Relaxed structures from a DFT study of these cases:
- a single Ir adatom on Cu(111)
- a 2-atom Ir cluster on Cu(111)
- a 3-atom Ir cluster on Cu(111)
- a 4-atom Ir cluster on Cu(111)
- a 5-atom Ir cluster on Cu(111)
- a 6-atom Ir cluster on Cu(111)

They can include metastable forms and reference structures, such as a clean host or a free molecule. Learned potentials proposed many of the starting structures, and made any amorphous part.

A slab (Cu64Ir, net moment 1.3 μB), relaxed in r2SCAN+rVV10 with the first 32 atoms held:
65
Lattice="10.0709 0 0 5.0354 8.7217 0 0 0 24.7" pbc="T T F"
Cu 1.259 0.727 2
Cu 3.777 0.727 2
Cu 6.294 0.727 2
Cu 8.812 0.727 2
Cu 2.518 2.907 2
Cu 5.035 2.907 2
Cu 7.553 2.907 2
Cu 10.071 2.907 2
Cu 3.777 5.088 2
Cu 6.294 5.088 2
Cu 8.812 5.088 2
Cu 11.33 5.088 2
Cu 5.035 7.268 2
Cu 7.553 7.268 2
Cu 10.071 7.268 2
Cu 12.589 7.268 2
Cu 2.518 1.454 4.056
Cu 5.035 1.454 4.056
Cu 7.553 1.454 4.056
Cu 10.071 1.454 4.056
Cu 3.777 3.634 4.056
Cu 6.294 3.634 4.056
Cu 8.812 3.634 4.056
Cu 11.33 3.634 4.056
Cu 5.035 5.814 4.056
Cu 7.553 5.814 4.056
Cu 10.071 5.814 4.056
Cu 12.589 5.814 4.056
Cu 6.294 7.995 4.056
Cu 8.812 7.995 4.056
Cu 11.33 7.995 4.056
Cu 13.848 7.995 4.056
Cu 6.272 6.532 6.048
Cu 11.359 6.532 6.048
Cu 0.008 0.003 6.096
Cu 2.523 0.015 6.085
Cu 5.037 0.016 6.085
Cu 7.553 0.004 6.096
Cu 3.781 2.151 6.124
Cu 6.307 2.19 6.097
Cu 8.816 2.193 6.091
Cu 11.325 2.19 6.097
Cu 2.519 4.345 6.088
Cu 5.042 4.345 6.088
Cu 7.576 4.39 6.124
Cu 10.055 4.391 6.124
Cu 3.781 6.527 6.074
Cu 8.815 6.556 6.084
Cu 7.373 7.27 8.029
Cu 10.257 7.269 8.028
Cu 1.239 0.754 8.137
Cu 6.319 0.754 8.137
Cu 8.815 0.757 8.125
Cu 2.528 2.883 8.13
Cu 5.032 2.883 8.129
Cu 7.568 2.947 8.131
Cu 10.061 2.947 8.131
Cu 3.78 5.065 8.116
Cu 6.267 5.074 8.128
Cu 11.364 5.074 8.129
Cu 4.984 7.268 8.107
Cu 12.646 7.268 8.107
Cu 3.78 0.635 8.277
Cu 8.815 5.214 8.3
Ir 8.816 7.332 9.853

A slab (Cu64Ir), relaxed in RPBE with the first 32 atoms held:
65
Lattice="10.3891 0 0 5.1946 8.9972 0 0 0 25.4805" pbc="T T F"
Cu 1.299 0.75 2.063
Cu 3.896 0.75 2.063
Cu 6.493 0.75 2.063
Cu 9.091 0.75 2.063
Cu 2.598 2.999 2.063
Cu 5.194 2.999 2.063
Cu 7.792 2.999 2.063
Cu 10.389 2.999 2.063
Cu 3.896 5.249 2.063
Cu 6.493 5.249 2.063
Cu 9.091 5.249 2.063
Cu 11.688 5.249 2.063
Cu 5.194 7.498 2.063
Cu 7.792 7.498 2.063
Cu 10.389 7.498 2.063
Cu 12.987 7.498 2.063
Cu 2.598 1.5 4.184
Cu 5.194 1.5 4.184
Cu 7.792 1.5 4.184
Cu 10.389 1.5 4.184
Cu 3.896 3.749 4.184
Cu 6.493 3.749 4.184
Cu 9.091 3.749 4.184
Cu 11.688 3.749 4.184
Cu 5.194 5.998 4.184
Cu 7.792 5.998 4.184
Cu 10.389 5.998 4.184
Cu 12.987 5.998 4.184
Cu 6.493 8.248 4.184
Cu 9.091 8.248 4.184
Cu 11.688 8.248 4.184
Cu 14.286 8.248 4.184
Cu 6.468 6.738 6.239
Cu 11.711 6.738 6.239
Cu 0.003 0.002 6.283
Cu 2.598 0.011 6.276
Cu 5.192 0.011 6.276
Cu 7.788 0.002 6.283
Cu 3.895 2.21 6.317
Cu 6.501 2.258 6.286
Cu 9.09 2.262 6.28
Cu 11.678 2.258 6.286
Cu 2.594 4.479 6.275
Cu 5.197 4.479 6.275
Cu 7.814 4.53 6.316
Cu 10.366 4.529 6.316
Cu 3.895 6.729 6.259
Cu 9.09 6.762 6.274
Cu 7.593 7.497 8.29
Cu 10.586 7.497 8.29
Cu 1.272 0.777 8.383
Cu 6.519 0.777 8.383
Cu 9.09 0.78 8.374
Cu 2.605 2.968 8.379
Cu 5.185 2.968 8.379
Cu 7.805 3.041 8.382
Cu 10.375 3.041 8.382
Cu 3.895 5.221 8.364
Cu 6.457 5.229 8.377
Cu 11.722 5.229 8.377
Cu 5.133 7.496 8.351
Cu 13.046 7.496 8.352
Cu 3.895 0.63 8.558
Cu 9.09 5.396 8.584
Ir 9.09 7.554 10.129

A slab (Cu64Ir), relaxed in PBEsol with the first 32 atoms held:
65
Lattice="10.08 0 0 5.04 8.7295 0 0 0 24.7222" pbc="T T F"
Cu 1.26 0.728 2.002
Cu 3.78 0.728 2.002
Cu 6.3 0.728 2.002
Cu 8.82 0.728 2.002
Cu 2.52 2.91 2.002
Cu 5.04 2.91 2.002
Cu 7.56 2.91 2.002
Cu 10.08 2.91 2.002
Cu 3.78 5.093 2.002
Cu 6.3 5.093 2.002
Cu 8.82 5.093 2.002
Cu 11.34 5.093 2.002
Cu 5.04 7.275 2.002
Cu 7.56 7.275 2.002
Cu 10.08 7.275 2.002
Cu 12.6 7.275 2.002
Cu 2.52 1.455 4.06
Cu 5.04 1.455 4.06
Cu 7.56 1.455 4.06
Cu 10.08 1.455 4.06
Cu 3.78 3.637 4.06
Cu 6.3 3.637 4.06
Cu 8.82 3.637 4.06
Cu 11.34 3.637 4.06
Cu 5.04 5.819 4.06
Cu 7.56 5.819 4.06
Cu 10.08 5.819 4.06
Cu 12.6 5.819 4.06
Cu 6.3 8.002 4.06
Cu 8.82 8.002 4.06
Cu 11.34 8.002 4.06
Cu 13.861 8.002 4.06
Cu 0.005 0.003 6.102
Cu 2.523 0.015 6.092
Cu 5.039 0.015 6.092
Cu 7.558 0.003 6.102
Cu 3.781 2.15 6.131
Cu 6.31 2.191 6.104
Cu 8.821 2.195 6.097
Cu 11.332 2.191 6.104
Cu 2.519 4.347 6.094
Cu 5.044 4.347 6.094
Cu 7.581 4.394 6.132
Cu 10.061 4.394 6.132
Cu 3.781 6.532 6.08
Cu 6.275 6.537 6.054
Cu 11.367 6.537 6.054
Cu 8.821 6.561 6.092
Cu 7.375 7.274 8.036
Cu 10.267 7.274 8.035
Cu 1.239 0.753 8.145
Cu 6.323 0.753 8.145
Cu 8.821 0.757 8.131
Cu 2.528 2.884 8.136
Cu 5.034 2.884 8.137
Cu 7.573 2.949 8.138
Cu 10.069 2.949 8.138
Cu 3.781 5.068 8.122
Cu 6.27 5.077 8.136
Cu 11.372 5.077 8.136
Cu 4.985 7.274 8.114
Cu 12.657 7.274 8.114
Cu 3.781 0.63 8.29
Cu 8.821 5.223 8.316
Ir 8.821 7.342 9.847

A slab (Cu64Ir2, net moment 2.9 μB), relaxed in r2SCAN+rVV10 with the first 32 atoms held:
66
Lattice="10.0709 0 0 5.0354 8.7217 0 0 0 24.7" pbc="T T F"
Cu 1.259 0.727 2
Cu 3.777 0.727 2
Cu 6.294 0.727 2
Cu 8.812 0.727 2
Cu 2.518 2.907 2
Cu 5.035 2.907 2
Cu 7.553 2.907 2
Cu 10.071 2.907 2
Cu 3.777 5.088 2
Cu 6.294 5.088 2
Cu 8.812 5.088 2
Cu 11.33 5.088 2
Cu 5.035 7.268 2
Cu 7.553 7.268 2
Cu 10.071 7.268 2
Cu 12.589 7.268 2
Cu 2.518 1.454 4.056
Cu 5.035 1.454 4.056
Cu 7.553 1.454 4.056
Cu 10.071 1.454 4.056
Cu 3.777 3.634 4.056
Cu 6.294 3.634 4.056
Cu 8.812 3.634 4.056
Cu 11.33 3.634 4.056
Cu 5.035 5.814 4.056
Cu 7.553 5.814 4.056
Cu 10.071 5.814 4.056
Cu 12.589 5.814 4.056
Cu 6.294 7.995 4.056
Cu 8.812 7.995 4.056
Cu 11.33 7.995 4.056
Cu 13.848 7.995 4.056
Cu 8.822 2.215 6.043
Cu 12.553 8.705 6.038
Cu 2.49 0.019 6.142
Cu 5.023 0.015 6.103
Cu 1.263 2.163 6.116
Cu 3.784 2.188 6.097
Cu 6.323 2.188 6.126
Cu 2.524 4.362 6.105
Cu 5.042 4.368 6.101
Cu 7.568 4.356 6.108
Cu 10.089 4.382 6.075
Cu 6.311 6.533 6.074
Cu 8.814 6.551 6.093
Cu 11.341 6.556 6.109
Cu 13.845 6.554 6.102
Cu 5.058 8.72 6.063
Cu 8.729 0.741 7.889
Cu 3.744 0.739 8.145
Cu 2.534 2.906 8.135
Cu 5.041 2.91 8.132
Cu 10.139 3.005 8.087
Cu 6.327 5.065 8.121
Cu 8.834 5.115 8.141
Cu 11.359 5.129 8.125
Cu 5.117 7.202 8.084
Cu 7.571 7.282 8.134
Cu 10.072 7.286 8.127
Cu 6.261 0.729 8.155
Cu 7.58 2.924 8.241
Cu 3.793 5.09 8.152
Cu 12.598 7.276 8.229
Cu 1.148 0.739 8.387
Ir 9.143 1.909 9.992
Ir 14.152 8.267 9.981

A slab (Cu64Ir2, net moment 2.9 μB), relaxed in r2SCAN+rVV10 with the first 32 atoms held:
66
Lattice="10.0709 0 0 5.0354 8.7217 0 0 0 24.7" pbc="T T F"
Cu 1.259 0.727 2
Cu 3.777 0.727 2
Cu 6.294 0.727 2
Cu 8.812 0.727 2
Cu 2.518 2.907 2
Cu 5.035 2.907 2
Cu 7.553 2.907 2
Cu 10.071 2.907 2
Cu 3.777 5.088 2
Cu 6.294 5.088 2
Cu 8.812 5.088 2
Cu 11.33 5.088 2
Cu 5.035 7.268 2
Cu 7.553 7.268 2
Cu 10.071 7.268 2
Cu 12.589 7.268 2
Cu 2.518 1.454 4.056
Cu 5.035 1.454 4.056
Cu 7.553 1.454 4.056
Cu 10.071 1.454 4.056
Cu 3.777 3.634 4.056
Cu 6.294 3.634 4.056
Cu 8.812 3.634 4.056
Cu 11.33 3.634 4.056
Cu 5.035 5.814 4.056
Cu 7.553 5.814 4.056
Cu 10.071 5.814 4.056
Cu 12.589 5.814 4.056
Cu 6.294 7.995 4.056
Cu 8.812 7.995 4.056
Cu 11.33 7.995 4.056
Cu 13.848 7.995 4.056
Cu 3.819 6.533 6.04
Cu 8.791 6.532 6.04
Cu 0.009 0.009 6.096
Cu 2.533 0.009 6.095
Cu 5.047 0.023 6.085
Cu 7.565 0.024 6.085
Cu 1.271 2.2 6.09
Cu 3.78 2.196 6.097
Cu 6.307 2.161 6.119
Cu 8.833 2.195 6.097
Cu 7.567 4.35 6.089
Cu 5.045 4.35 6.089
Cu 10.1 4.393 6.118
Cu 12.583 4.394 6.118
Cu 6.306 6.533 6.078
Cu 11.341 6.565 6.096
Cu 9.885 7.282 8.018
Cu 12.798 7.282 8.018
Cu 1.271 0.764 8.122
Cu 3.764 0.762 8.138
Cu 8.848 0.762 8.138
Cu 5.054 2.89 8.127
Cu 7.559 2.891 8.127
Cu 2.518 2.951 8.127
Cu 10.094 2.951 8.127
Cu 3.819 5.082 8.127
Cu 6.306 5.071 8.115
Cu 8.795 5.082 8.127
Cu 5.105 7.276 8.111
Cu 7.507 7.276 8.11
Cu 6.306 0.638 8.253
Cu 11.341 5.209 8.28
Ir 11.342 7.321 9.858
Ir 11.347 7.362 12.113

A slab (Cu64Ir2, net moment 2.4 μB), relaxed in RPBE with the first 32 atoms held:
66
Lattice="10.3891 0 0 5.1946 8.9972 0 0 0 25.4805" pbc="T T F"
Cu 1.299 0.75 2.063
Cu 3.896 0.75 2.063
Cu 6.493 0.75 2.063
Cu 9.091 0.75 2.063
Cu 2.598 2.999 2.063
Cu 5.194 2.999 2.063
Cu 7.792 2.999 2.063
Cu 10.389 2.999 2.063
Cu 3.896 5.249 2.063
Cu 6.493 5.249 2.063
Cu 9.091 5.249 2.063
Cu 11.688 5.249 2.063
Cu 5.194 7.498 2.063
Cu 7.792 7.498 2.063
Cu 10.389 7.498 2.063
Cu 12.987 7.498 2.063
Cu 2.598 1.5 4.184
Cu 5.194 1.5 4.184
Cu 7.792 1.5 4.184
Cu 10.389 1.5 4.184
Cu 3.896 3.749 4.184
Cu 6.493 3.749 4.184
Cu 9.091 3.749 4.184
Cu 11.688 3.749 4.184
Cu 5.194 5.998 4.184
Cu 7.792 5.998 4.184
Cu 10.389 5.998 4.184
Cu 12.987 5.998 4.184
Cu 6.493 8.248 4.184
Cu 9.091 8.248 4.184
Cu 11.688 8.248 4.184
Cu 14.286 8.248 4.184
Cu 9.098 2.284 6.226
Cu 5.215 8.993 6.247
Cu 12.947 8.978 6.221
Cu 2.565 0.018 6.328
Cu 5.178 0.014 6.287
Cu 1.298 2.229 6.303
Cu 3.901 2.255 6.282
Cu 6.522 2.255 6.315
Cu 2.601 4.498 6.289
Cu 5.198 4.504 6.285
Cu 7.805 4.49 6.295
Cu 10.406 4.518 6.262
Cu 6.505 6.739 6.261
Cu 9.09 6.756 6.278
Cu 11.699 6.763 6.296
Cu 14.28 6.76 6.29
Cu 8.998 0.764 8.121
Cu 10.457 3.097 8.34
Cu 5.274 7.427 8.34
Cu 6.452 0.748 8.402
Cu 3.857 0.76 8.391
Cu 2.611 2.995 8.38
Cu 5.197 2.998 8.377
Cu 3.91 5.246 8.397
Cu 6.524 5.221 8.365
Cu 9.109 5.274 8.387
Cu 11.715 5.29 8.367
Cu 7.806 7.509 8.379
Cu 10.387 7.514 8.372
Cu 7.82 3.012 8.509
Cu 12.998 7.504 8.494
Cu 1.174 0.758 8.651
Ir 9.437 1.945 10.264
Ir 14.594 8.55 10.252

A slab (Cu64Ir2, net moment 2 μB), relaxed in PBEsol with the first 32 atoms held:
66
Lattice="10.08 0 0 5.04 8.7295 0 0 0 24.7222" pbc="T T F"
Cu 1.26 0.728 2.002
Cu 3.78 0.728 2.002
Cu 6.3 0.728 2.002
Cu 8.82 0.728 2.002
Cu 2.52 2.91 2.002
Cu 5.04 2.91 2.002
Cu 7.56 2.91 2.002
Cu 10.08 2.91 2.002
Cu 3.78 5.093 2.002
Cu 6.3 5.093 2.002
Cu 8.82 5.093 2.002
Cu 11.34 5.093 2.002
Cu 5.04 7.275 2.002
Cu 7.56 7.275 2.002
Cu 10.08 7.275 2.002
Cu 12.6 7.275 2.002
Cu 2.52 1.455 4.06
Cu 5.04 1.455 4.06
Cu 7.56 1.455 4.06
Cu 10.08 1.455 4.06
Cu 3.78 3.637 4.06
Cu 6.3 3.637 4.06
Cu 8.82 3.637 4.06
Cu 11.34 3.637 4.06
Cu 5.04 5.819 4.06
Cu 7.56 5.819 4.06
Cu 10.08 5.819 4.06
Cu 12.6 5.819 4.06
Cu 6.3 8.002 4.06
Cu 8.82 8.002 4.06
Cu 11.34 8.002 4.06
Cu 13.861 8.002 4.06
Cu 8.826 2.218 6.045
Cu 12.557 8.707 6.04
Cu 2.488 0.015 6.146
Cu 5.023 0.013 6.109
Cu 1.26 2.16 6.12
Cu 3.783 2.187 6.102
Cu 6.325 2.186 6.134
Cu 2.522 4.363 6.108
Cu 5.042 4.368 6.104
Cu 7.57 4.356 6.114
Cu 10.095 4.386 6.078
Cu 6.314 6.534 6.077
Cu 8.818 6.555 6.099
Cu 11.347 6.559 6.112
Cu 13.852 6.557 6.108
Cu 5.06 8.723 6.066
Cu 8.727 0.74 7.881
Cu 3.739 0.734 8.149
Cu 2.528 2.9 8.142
Cu 5.039 2.905 8.136
Cu 10.148 3.008 8.086
Cu 6.327 5.061 8.126
Cu 8.835 5.115 8.145
Cu 11.364 5.131 8.128
Cu 5.119 7.195 8.09
Cu 7.57 7.285 8.141
Cu 10.075 7.288 8.132
Cu 6.263 0.723 8.17
Cu 3.789 5.085 8.156
Cu 12.603 7.274 8.245
Cu 7.579 2.922 8.262
Cu 1.129 0.732 8.405
Ir 9.153 1.908 9.966
Ir 14.153 8.273 9.953

A slab (Cu64Ir2, net moment 2.6 μB), relaxed in RPBE with the first 32 atoms held:
66
Lattice="10.3891 0 0 5.1946 8.9972 0 0 0 25.4805" pbc="T T F"
Cu 1.299 0.75 2.063
Cu 3.896 0.75 2.063
Cu 6.493 0.75 2.063
Cu 9.091 0.75 2.063
Cu 2.598 2.999 2.063
Cu 5.194 2.999 2.063
Cu 7.792 2.999 2.063
Cu 10.389 2.999 2.063
Cu 3.896 5.249 2.063
Cu 6.493 5.249 2.063
Cu 9.091 5.249 2.063
Cu 11.688 5.249 2.063
Cu 5.194 7.498 2.063
Cu 7.792 7.498 2.063
Cu 10.389 7.498 2.063
Cu 12.987 7.498 2.063
Cu 2.598 1.5 4.184
Cu 5.194 1.5 4.184
Cu 7.792 1.5 4.184
Cu 10.389 1.5 4.184
Cu 3.896 3.749 4.184
Cu 6.493 3.749 4.184
Cu 9.091 3.749 4.184
Cu 11.688 3.749 4.184
Cu 5.194 5.998 4.184
Cu 7.792 5.998 4.184
Cu 10.389 5.998 4.184
Cu 12.987 5.998 4.184
Cu 6.493 8.248 4.184
Cu 9.091 8.248 4.184
Cu 11.688 8.248 4.184
Cu 14.286 8.248 4.184
Cu 3.923 6.737 6.231
Cu 9.061 6.737 6.23
Cu 2.599 0.003 6.278
Cu 5.194 0.013 6.275
Cu 7.791 0.013 6.275
Cu 10.385 0.004 6.279
Cu 6.492 2.217 6.308
Cu 3.887 2.257 6.282
Cu 9.097 2.257 6.282
Cu 11.686 2.265 6.275
Cu 5.19 4.481 6.271
Cu 7.793 4.481 6.271
Cu 10.408 4.528 6.306
Cu 12.966 4.527 6.306
Cu 6.492 6.732 6.259
Cu 11.687 6.766 6.285
Cu 5.255 7.499 8.349
Cu 7.73 7.499 8.348
Cu 10.189 7.503 8.284
Cu 13.184 7.504 8.285
Cu 1.298 0.782 8.364
Cu 3.868 0.78 8.378
Cu 9.118 0.78 8.378
Cu 2.584 3.039 8.371
Cu 5.201 2.974 8.37
Cu 7.784 2.974 8.37
Cu 10.401 3.039 8.371
Cu 3.928 5.235 8.368
Cu 6.492 5.224 8.356
Cu 9.057 5.235 8.367
Cu 6.493 0.633 8.524
Cu 11.687 5.385 8.551
Ir 11.687 7.548 10.163
Ir 11.689 7.589 12.433

A slab (Cu64Ir2, net moment 2 μB), relaxed in PBEsol with the first 32 atoms held:
66
Lattice="10.08 0 0 5.04 8.7295 0 0 0 24.7222" pbc="T T F"
Cu 1.26 0.728 2.002
Cu 3.78 0.728 2.002
Cu 6.3 0.728 2.002
Cu 8.82 0.728 2.002
Cu 2.52 2.91 2.002
Cu 5.04 2.91 2.002
Cu 7.56 2.91 2.002
Cu 10.08 2.91 2.002
Cu 3.78 5.093 2.002
Cu 6.3 5.093 2.002
Cu 8.82 5.093 2.002
Cu 11.34 5.093 2.002
Cu 5.04 7.275 2.002
Cu 7.56 7.275 2.002
Cu 10.08 7.275 2.002
Cu 12.6 7.275 2.002
Cu 2.52 1.455 4.06
Cu 5.04 1.455 4.06
Cu 7.56 1.455 4.06
Cu 10.08 1.455 4.06
Cu 3.78 3.637 4.06
Cu 6.3 3.637 4.06
Cu 8.82 3.637 4.06
Cu 11.34 3.637 4.06
Cu 5.04 5.819 4.06
Cu 7.56 5.819 4.06
Cu 10.08 5.819 4.06
Cu 12.6 5.819 4.06
Cu 6.3 8.002 4.06
Cu 8.82 8.002 4.06
Cu 11.34 8.002 4.06
Cu 13.861 8.002 4.06
Cu 3.813 6.536 6.046
Cu 8.792 6.536 6.046
Cu 2.526 0.005 6.099
Cu 5.043 0.017 6.093
Cu 7.563 0.017 6.093
Cu 10.08 0.005 6.099
Cu 3.775 2.193 6.102
Cu 6.303 2.157 6.124
Cu 8.831 2.193 6.102
Cu 11.343 2.199 6.095
Cu 5.04 4.35 6.092
Cu 7.565 4.35 6.092
Cu 10.101 4.394 6.123
Cu 12.585 4.394 6.123
Cu 6.303 6.535 6.082
Cu 11.343 6.567 6.104
Cu 9.886 7.283 8.034
Cu 12.8 7.283 8.034
Cu 1.263 0.761 8.124
Cu 3.759 0.758 8.141
Cu 8.847 0.758 8.141
Cu 2.512 2.949 8.13
Cu 5.05 2.889 8.13
Cu 7.557 2.889 8.13
Cu 10.094 2.949 8.13
Cu 3.812 5.083 8.13
Cu 6.303 5.071 8.117
Cu 8.794 5.083 8.13
Cu 5.102 7.278 8.113
Cu 7.504 7.278 8.113
Cu 6.303 0.63 8.265
Cu 11.343 5.214 8.293
Ir 11.343 7.327 9.872
Ir 11.345 7.355 12.087

A slab (Cu64Ir3, net moment 2.6 μB), relaxed in r2SCAN+rVV10 with the first 32 atoms held:
67
Lattice="10.0709 0 0 5.0354 8.7217 0 0 0 24.7" pbc="T T F"
Cu 1.259 0.727 2
Cu 3.777 0.727 2
Cu 6.294 0.727 2
Cu 8.812 0.727 2
Cu 2.518 2.907 2
Cu 5.035 2.907 2
Cu 7.553 2.907 2
Cu 10.071 2.907 2
Cu 3.777 5.088 2
Cu 6.294 5.088 2
Cu 8.812 5.088 2
Cu 11.33 5.088 2
Cu 5.035 7.268 2
Cu 7.553 7.268 2
Cu 10.071 7.268 2
Cu 12.589 7.268 2
Cu 2.518 1.454 4.056
Cu 5.035 1.454 4.056
Cu 7.553 1.454 4.056
Cu 10.071 1.454 4.056
Cu 3.777 3.634 4.056
Cu 6.294 3.634 4.056
Cu 8.812 3.634 4.056
Cu 11.33 3.634 4.056
Cu 5.035 5.814 4.056
Cu 7.553 5.814 4.056
Cu 10.071 5.814 4.056
Cu 12.589 5.814 4.056
Cu 6.294 7.995 4.056
Cu 8.812 7.995 4.056
Cu 11.33 7.995 4.056
Cu 13.848 7.995 4.056
Cu 2.553 0.01 6.106
Cu 5.022 0.033 6.134
Cu 7.555 0.001 6.101
Cu 3.8 2.174 6.059
Cu 6.337 2.179 6.052
Cu 8.849 2.179 6.135
Cu 11.314 2.166 6.058
Cu 10.064 4.328 6.106
Cu 5.012 4.386 6.107
Cu 7.545 4.361 6.109
Cu 12.586 4.384 6.059
Cu 8.819 6.534 6.109
Cu 13.83 6.513 6.135
Cu 6.3 6.551 6.109
Cu 11.312 6.579 6.052
Cu 5.015 8.688 6.053
Cu 2.519 2.908 7.931
Cu 1.179 0.606 8.017
Cu 5.182 2.898 8.016
Cu 11.266 5.219 8.016
Cu 6.309 0.732 8.147
Cu 8.811 0.713 8.147
Cu 7.622 2.905 8.136
Cu 5 7.211 8.136
Cu 10.04 7.329 8.136
Cu 12.579 7.278 8.147
Cu 6.297 5.089 8.154
Cu 8.812 5.089 8.153
Cu 7.554 7.267 8.153
Cu 3.749 0.779 8.388
Cu 10.131 2.907 8.388
Cu 3.747 5.038 8.389
Ir 1.819 1.672 10.043
Ir 3.94 2.917 10.043
Ir 11.87 4.133 10.042

A slab (Cu64Ir3, net moment 2.3 μB), relaxed in r2SCAN+rVV10 with the first 32 atoms held:
67
Lattice="10.0709 0 0 5.0354 8.7217 0 0 0 24.7" pbc="T T F"
Cu 1.259 0.727 2
Cu 3.777 0.727 2
Cu 6.294 0.727 2
Cu 8.812 0.727 2
Cu 2.518 2.907 2
Cu 5.035 2.907 2
Cu 7.553 2.907 2
Cu 10.071 2.907 2
Cu 3.777 5.088 2
Cu 6.294 5.088 2
Cu 8.812 5.088 2
Cu 11.33 5.088 2
Cu 5.035 7.268 2
Cu 7.553 7.268 2
Cu 10.071 7.268 2
Cu 12.589 7.268 2
Cu 2.518 1.454 4.056
Cu 5.035 1.454 4.056
Cu 7.553 1.454 4.056
Cu 10.071 1.454 4.056
Cu 3.777 3.634 4.056
Cu 6.294 3.634 4.056
Cu 8.812 3.634 4.056
Cu 11.33 3.634 4.056
Cu 5.035 5.814 4.056
Cu 7.553 5.814 4.056
Cu 10.071 5.814 4.056
Cu 12.589 5.814 4.056
Cu 6.294 7.995 4.056
Cu 8.812 7.995 4.056
Cu 11.33 7.995 4.056
Cu 13.848 7.995 4.056
Cu 6.334 6.527 6.043
Cu 11.289 6.524 6.04
Cu 7.557 0.021 6.074
Cu 10.061 0.042 6.068
Cu 1.276 2.19 6.103
Cu 3.78 2.175 6.106
Cu 6.288 2.198 6.085
Cu 8.816 2.156 6.131
Cu 7.574 4.346 6.075
Cu 5.028 4.377 6.106
Cu 10.079 4.353 6.103
Cu 3.791 6.534 6.051
Cu 7.543 8.7 6.14
Cu 10.071 8.711 6.112
Cu 2.55 4.394 6.158
Cu 8.813 6.552 6.151
Cu 12.508 7.195 7.924
Cu 5.142 7.335 7.929
Cu 6.245 0.824 8.106
Cu 2.528 2.934 8.148
Cu 5.008 2.942 8.129
Cu 7.581 2.888 8.125
Cu 10.07 2.889 8.141
Cu 6.36 5.005 8.081
Cu 8.838 5.071 8.148
Cu 3.756 0.736 8.154
Cu 1.255 0.768 8.159
Cu 11.322 5.065 8.163
Cu 7.563 7.252 8.291
Cu 10.06 7.274 8.257
Cu 8.752 0.671 8.354
Cu 3.856 5.163 8.377
Ir 13.851 7.302 9.934
Ir 11.649 8.167 10.047
Ir 5.926 6.311 10.057

A slab (Cu64Ir3, net moment 2.5 μB), relaxed in r2SCAN+rVV10 with the first 32 atoms held:
67
Lattice="10.0709 0 0 5.0354 8.7217 0 0 0 24.7" pbc="T T F"
Cu 1.259 0.727 2
Cu 3.777 0.727 2
Cu 6.294 0.727 2
Cu 8.812 0.727 2
Cu 2.518 2.907 2
Cu 5.035 2.907 2
Cu 7.553 2.907 2
Cu 10.071 2.907 2
Cu 3.777 5.088 2
Cu 6.294 5.088 2
Cu 8.812 5.088 2
Cu 11.33 5.088 2
Cu 5.035 7.268 2
Cu 7.553 7.268 2
Cu 10.071 7.268 2
Cu 12.589 7.268 2
Cu 2.518 1.454 4.056
Cu 5.035 1.454 4.056
Cu 7.553 1.454 4.056
Cu 10.071 1.454 4.056
Cu 3.777 3.634 4.056
Cu 6.294 3.634 4.056
Cu 8.812 3.634 4.056
Cu 11.33 3.634 4.056
Cu 5.035 5.814 4.056
Cu 7.553 5.814 4.056
Cu 10.071 5.814 4.056
Cu 12.589 5.814 4.056
Cu 6.294 7.995 4.056
Cu 8.812 7.995 4.056
Cu 11.33 7.995 4.056
Cu 13.848 7.995 4.056
Cu 11.339 2.238 6.038
Cu 7.593 8.702 6.041
Cu 5.035 0.004 6.109
Cu 10.061 0 6.069
Cu 3.774 2.166 6.13
Cu 6.303 2.186 6.102
Cu 8.829 2.193 6.103
Cu 2.549 4.376 6.107
Cu 5.046 4.364 6.098
Cu 7.561 4.369 6.108
Cu 10.09 4.365 6.101
Cu 8.84 6.522 6.063
Cu 11.347 6.549 6.098
Cu 3.814 6.571 6.138
Cu 6.283 6.555 6.107
Cu 12.571 8.72 6.064
Cu 1.34 0.806 7.878
Cu 6.264 0.726 8.125
Cu 8.701 0.707 8.071
Cu 5.046 2.918 8.133
Cu 3.818 5.134 8.144
Cu 6.296 5.087 8.138
Cu 8.847 5.055 8.127
Cu 11.358 5.1 8.127
Cu 7.624 7.148 8.065
Cu 12.601 7.266 8.135
Cu 7.561 2.905 8.168
Cu 10.078 2.928 8.209
Cu 2.544 2.95 8.168
Cu 10.087 7.254 8.152
Cu 3.798 0.707 8.255
Cu 5.133 7.4 8.385
Ir 10.126 1.157 9.954
Ir 7.2 8.549 9.977
Ir 1.175 0.632 11.97
